Relaxed structures: W(110) on LiNbO3(11−20) (lithium niobate structure)

The metal film is strained to fit the substrate, and the learned potential PET-MAD placed it. DFT then relaxed the substrate's upper half and the film's two nearest planes, with the rest of the film rigid.

The substrate's slab alone (8 Li, 8 Nb and 24 O atoms), relaxed in r2SCAN+rVV10:
40
Lattice="0.5151 5.4546 0 -7.495 0 0 0 0 28.9235" pbc="T T F"
O -4.633 1.416 5.5
O -1.121 5.095 5.589
O -6.816 3.083 5.725
Li -3.502 0.106 6.216
Li -7.357 0.466 6.167
Nb -5.017 2.871 6.416
O -3.074 3.46 6.51
Nb -1.088 3.549 6.497
O -5.31 4.953 7.259
O -0.881 1.581 7.388
O -5.418 2.232 8.112
O -0.587 4.25 8.132
O -3.365 0.577 8.302
Nb -5.379 0.254 8.887
Nb -1.577 0.672 8.903
Li -7.146 2.773 9.07
Li -3.597 2.664 9.195
O -7.087 0.601 9.645
O -1.732 2.273 9.888
O -4.318 4.294 9.973
O -4.599 1.546 10.588
O -1.512 5.003 10.607
O -6.803 3.346 10.934
Li -3.351 5.379 11.334
Li -7.367 0.057 11.469
Nb -1.31 3.413 11.612
Nb -5.095 2.976 11.676
O -3.099 3.301 12.232
O -0.84 1.534 12.389
O -5.131 4.967 12.44
O -0.641 4.336 13.12
O -5.564 2.238 13.311
O -3.313 0.769 14.044
Nb -1.334 0.846 14.03
Nb -5.262 0.163 14.135
Li -3.206 2.86 14.345
Li -7.094 3.284 14.378
O -7.083 0.298 14.804
O -1.324 2.392 14.941
O -4.327 4.176 15.057

The strained film alone (24 W atoms), relaxed in r2SCAN+rVV10:
24
Lattice="0.5151 5.4546 0 -7.495 0 0 0 0 28.9235" pbc="T T F"
W -1.667 0.581 17.04
W -6.578 1.49 17.04
W -3.993 2.399 17.04
W -1.409 3.308 17.04
W -6.32 4.217 17.04
W -3.736 5.126 17.04
W -5.414 0.581 19.234
W -2.829 1.49 19.234
W -0.245 2.399 19.234
W -5.156 3.308 19.234
W -2.572 4.217 19.234
W 0.012 5.126 19.234
W -1.665 0.582 21.506
W -6.576 1.491 21.506
W -3.992 2.4 21.506
W -1.408 3.309 21.506
W -6.318 4.218 21.506
W -3.734 5.127 21.506
W -5.413 0.582 23.741
W -2.828 1.491 23.741
W -0.244 2.4 23.741
W -5.155 3.309 23.741
W -2.571 4.218 23.741
W 0.013 5.127 23.741
